Relaxed structures from a DFT study of these cases:
- the reaction Cu* + Cl* + CH3OH(g) → Cu(OCH3)* + HCl(g) at a top Cu atom (originally bonded to 4 Cl) on CuCl2(001)
- the reaction Cu(OCH3)* + Cl* → Cu vacancy + CuCl(OCH3)(g) at a top Cu atom (originally bonded to 4 Cl) on CuCl2(001)
- the reaction Cu* + 2 Cl* → Cu vacancy + CuCl2(g) at a top Cu atom (originally bonded to 4 Cl) on CuCl2(001)
- the reaction Cu* + 2 Cl* + CH3OH(g) → Cu vacancy + CuCl(OCH3)(g) + HCl(g) at a top Cu atom (originally bonded to 4 Cl) on CuCl2(001)
- the etch reaction CuCl2(s) + CH3OH(g) → CuCl(OCH3)(g) + HCl(g) of bulk CuCl2 (C2/m)
- a top Cu atom (originally bonded to 4 Cl) carrying 1 OCH3 (the surface has 1 Cl fewer) on CuCl2(001)

They can include metastable forms and reference structures, such as a clean host or a free molecule. Learned potentials proposed many of the starting structures, and made any amorphous part.

A slab (1 C, 59 Cl, 30 Cu, 3 H and 1 O atoms, net moment 30 μB), relaxed in r2SCAN+rVV10 with the first 30 atoms held:
94
Lattice="13.0369 0 0 -2.5868 12.7777 0 0 0 27.5" pbc="T T F"
Cl 9.778 0.508 6
Cl 6.129 1.36 6
Cl 2.48 2.212 6.001
Cl 11.868 3.064 6
Cl 8.219 3.916 6
Cl 4.57 4.767 6.001
Cl 0.921 5.619 6
Cl 10.309 6.471 6
Cl 6.66 7.323 6.001
Cl 3.011 8.175 6
Cl -0.638 9.027 6
Cl 8.75 9.879 6
Cl 5.101 10.73 6
Cl 1.452 11.582 6
Cl -2.197 12.434 6.001
Cu 4.473 0.582 7.36
Cu 0.824 1.434 7.36
Cu 10.212 2.286 7.36
Cu 6.563 3.138 7.36
Cu 2.914 3.989 7.36
Cu -0.735 4.841 7.36
Cu 8.653 5.693 7.36
Cu 5.004 6.545 7.36
Cu 1.355 7.397 7.36
Cu 10.743 8.249 7.36
Cu 7.094 9.1 7.36
Cu 3.445 9.952 7.36
Cu -0.204 10.804 7.36
Cu 9.184 11.656 7.36
Cu 5.535 12.508 7.36
Cl 12.207 0.654 8.722
Cl 8.558 1.506 8.72
Cl 4.908 2.359 8.72
Cl 1.259 3.21 8.72
Cl 10.647 4.062 8.72
Cl 7 4.913 8.717
Cl 3.346 5.768 8.716
Cl -0.302 6.619 8.718
Cl 9.088 7.47 8.72
Cl 5.437 8.324 8.716
Cl 1.788 9.175 8.717
Cl -1.859 10.025 8.72
Cl 7.53 10.877 8.72
Cl 3.879 11.731 8.718
Cl 0.231 12.581 8.72
Cl 5.431 6.195 11.657
Cl 1.731 7.075 11.71
Cl 3.838 9.644 11.707
Cl 4.855 0.266 11.768
Cl 1.208 1.129 11.787
Cl 10.6 1.968 11.769
Cl 6.945 2.819 11.759
Cl 3.302 3.696 11.763
Cl -0.353 4.519 11.752
Cl 9.04 5.38 11.759
Cl 11.128 7.935 11.767
Cl 7.457 8.779 11.764
Cl 0.175 10.494 11.766
Cl 9.56 11.338 11.786
Cl 5.924 12.197 11.754
Cu 3.729 5.574 13.027
Cu 5.7 7.987 13.026
Cu 12.581 0.346 13.139
Cu 8.935 1.195 13.119
Cu 5.269 2.066 13.106
Cu 1.658 2.931 13.129
Cu 11.027 3.753 13.119
Cu 7.356 4.62 13.094
Cu 0.099 6.291 13.106
Cu 9.446 7.172 13.105
Cu 2.28 8.774 13.13
Cu -1.484 9.721 13.114
Cu 7.882 10.542 13.129
Cu 4.276 11.4 13.105
Cu 0.603 12.272 13.115
O 4.112 7.274 13.943
Cl 7.28 0.405 14.471
Cl 3.639 1.266 14.482
Cl 0.002 2.135 14.488
Cl 9.372 2.972 14.478
Cl 5.706 3.851 14.465
Cl 2.118 4.743 14.46
Cl 11.47 5.532 14.473
Cl 7.782 6.391 14.464
Cl 0.598 8.036 14.48
Cl 9.906 8.929 14.481
Cl 6.196 9.729 14.459
Cl 2.665 10.568 14.482
Cl -1.03 11.479 14.493
Cl 8.33 12.324 14.489
C 4.165 7.233 15.376
H 4.975 6.584 15.719
H 3.213 6.857 15.756
H 4.323 8.244 15.755

A slab (1 C, 59 Cl, 30 Cu, 3 H and 1 O atoms, net moment 30 μB), relaxed in r2SCAN+rVV10 with the first 30 atoms held:
94
Lattice="13.0369 0 0 -2.5868 12.7777 0 0 0 27.5" pbc="T T F"
Cl 9.778 0.508 6
Cl 6.129 1.36 6
Cl 2.48 2.212 6.001
Cl 11.868 3.064 6
Cl 8.219 3.916 6
Cl 4.57 4.767 6.001
Cl 0.921 5.619 6
Cl 10.309 6.471 6
Cl 6.66 7.323 6.001
Cl 3.011 8.175 6
Cl -0.638 9.027 6
Cl 8.75 9.879 6
Cl 5.101 10.73 6
Cl 1.452 11.582 6
Cl -2.197 12.434 6.001
Cu 4.473 0.582 7.36
Cu 0.824 1.434 7.36
Cu 10.212 2.286 7.36
Cu 6.563 3.138 7.36
Cu 2.914 3.989 7.36
Cu -0.735 4.841 7.36
Cu 8.653 5.693 7.36
Cu 5.004 6.545 7.36
Cu 1.355 7.397 7.36
Cu 10.743 8.249 7.36
Cu 7.094 9.1 7.36
Cu 3.445 9.952 7.36
Cu -0.204 10.804 7.36
Cu 9.184 11.656 7.36
Cu 5.535 12.508 7.36
Cl 12.21 0.651 8.724
Cl 8.559 1.505 8.724
Cl 4.908 2.364 8.725
Cl 1.269 3.205 8.728
Cl 10.649 4.061 8.724
Cl 7.014 4.901 8.709
Cl 3.316 5.784 8.692
Cl -0.3 6.616 8.723
Cl 9.083 7.469 8.725
Cl 5.415 8.35 8.692
Cl 1.794 9.17 8.725
Cl -1.855 10.02 8.723
Cl 7.536 10.869 8.728
Cl 3.881 11.729 8.723
Cl 0.237 12.578 8.723
H 5.22 5.222 10.822
H 6.344 6.597 10.823
H 4.589 6.884 10.922
C 5.402 6.22 11.222
Cl 1.228 1.154 11.84
Cl 10.582 1.984 11.813
Cl -0.339 4.529 11.837
Cl 0.182 10.488 11.821
Cl 9.54 11.315 11.84
Cl 5.921 12.181 11.836
Cl 4.863 0.293 11.851
Cl 6.888 2.908 11.894
Cl 8.943 5.42 11.895
Cl 1.794 7.056 11.881
Cl 11.104 7.924 11.851
Cl 3.867 9.59 11.883
Cl 3.378 3.755 11.977
Cl 7.416 8.693 11.977
O 5.493 6.144 12.644
Cu 12.598 0.334 13.178
Cu 8.955 1.18 13.194
Cu 1.672 2.916 13.24
Cu 11.045 3.737 13.194
Cu 0.112 6.289 13.213
Cu 2.198 8.84 13.233
Cu -1.471 9.71 13.188
Cu 7.9 10.531 13.242
Cu 4.285 11.392 13.213
Cu 0.618 12.262 13.188
Cu 5.287 2.049 13.259
Cu 7.299 4.667 13.291
Cu 9.467 7.162 13.259
Cu 3.877 5.449 13.504
Cu 5.857 7.868 13.505
Cl -0.016 2.114 14.545
Cl -1.047 11.494 14.539
Cl 8.351 12.347 14.546
Cl 7.297 0.407 14.554
Cl 3.631 1.24 14.585
Cl 9.4 2.95 14.554
Cl 11.475 5.515 14.553
Cl 0.508 8.083 14.561
Cl 9.931 8.943 14.588
Cl 2.605 10.646 14.56
Cl 5.758 3.756 14.72
Cl 2.072 4.659 14.654
Cl 7.887 6.358 14.719
Cl 6.27 9.794 14.656
Cl 4.104 7.28 14.838

A slab (1 C, 59 Cl, 30 Cu, 3 H and 1 O atoms, net moment 30 μB), relaxed in r2SCAN+rVV10 with the first 30 atoms held:
94
Lattice="13.0369 0 0 -2.5868 12.7777 0 0 0 27.5" pbc="T T F"
Cl 9.778 0.508 6
Cl 6.129 1.36 6
Cl 2.48 2.212 6.001
Cl 11.868 3.064 6
Cl 8.219 3.916 6
Cl 4.57 4.767 6.001
Cl 0.921 5.619 6
Cl 10.309 6.471 6
Cl 6.66 7.323 6.001
Cl 3.011 8.175 6
Cl -0.638 9.027 6
Cl 8.75 9.879 6
Cl 5.101 10.73 6
Cl 1.452 11.582 6
Cl -2.197 12.434 6.001
Cu 4.473 0.582 7.36
Cu 0.824 1.434 7.36
Cu 10.212 2.286 7.36
Cu 6.563 3.138 7.36
Cu 2.914 3.989 7.36
Cu -0.735 4.841 7.36
Cu 8.653 5.693 7.36
Cu 5.004 6.545 7.36
Cu 1.355 7.397 7.36
Cu 10.743 8.249 7.36
Cu 7.094 9.1 7.36
Cu 3.445 9.952 7.36
Cu -0.204 10.804 7.36
Cu 9.184 11.656 7.36
Cu 5.535 12.508 7.36
Cl 12.217 0.646 8.728
Cl 8.567 1.5 8.727
Cl 4.914 2.361 8.729
Cl 1.275 3.2 8.731
Cl 10.656 4.055 8.727
Cl 7.009 4.905 8.705
Cl 3.304 5.795 8.684
Cl -0.297 6.613 8.725
Cl 9.087 7.463 8.729
Cl 5.403 8.357 8.687
Cl 1.792 9.172 8.724
Cl -1.851 10.016 8.725
Cl 7.543 10.864 8.731
Cl 3.886 11.727 8.725
Cl 0.242 12.575 8.725
H 4.901 5.535 10.669
H 6.072 6.86 10.699
C 5.693 6.002 11.254
H 6.504 5.282 11.372
Cl 4.94 0.243 11.85
Cl 11.186 7.887 11.848
Cl 0.241 10.462 11.83
Cl 1.318 1.11 11.854
Cl 10.703 1.907 11.858
Cl 7.107 2.72 11.928
Cl -0.236 4.477 11.861
Cl 9.181 5.274 11.923
Cl 1.834 7.043 11.888
Cl 3.912 9.579 11.885
Cl 9.622 11.27 11.855
Cl 6.015 12.116 11.863
Cl 3.462 3.724 11.982
Cl 7.489 8.648 11.984
O 5.181 6.425 12.498
Cu 12.691 0.284 13.194
Cu 9.063 1.104 13.23
Cu 5.387 1.994 13.241
Cu 11.164 3.674 13.23
Cu 0.177 6.256 13.228
Cu 9.554 7.103 13.236
Cu -1.398 9.666 13.201
Cu 4.35 11.358 13.228
Cu 0.694 12.228 13.199
Cu 1.768 2.873 13.256
Cu 2.27 8.804 13.257
Cu 7.986 10.476 13.26
Cu 7.618 4.429 13.37
Cu 3.834 5.504 13.459
Cu 5.818 7.926 13.46
Cl 7.401 0.342 14.593
Cl 3.727 1.21 14.586
Cl 0.086 2.056 14.569
Cl 9.508 2.884 14.605
Cl 5.867 3.739 14.636
Cl 11.578 5.454 14.592
Cl 7.943 6.283 14.635
Cl 0.565 8.054 14.574
Cl 9.998 8.882 14.585
Cl 2.667 10.618 14.576
Cl -0.965 11.448 14.555
Cl 8.452 12.287 14.572
Cl 2.146 4.614 14.677
Cl 6.353 9.755 14.679
Cl 4.135 7.277 14.901

A molecule (1 C, 1 Cl, 1 Cu, 3 H and 1 O atoms, net moment 1 μB), relaxed in r2SCAN+rVV10:
7
pbc="F F F"
Cu -0.692 -0.637 1.436
Cl -0.819 -1.805 3.092
O -0.652 0.401 0.041
C 0.349 0.473 -0.931
H 0.768 1.488 -0.926
H 1.156 -0.251 -0.795
H -0.109 0.331 -1.917
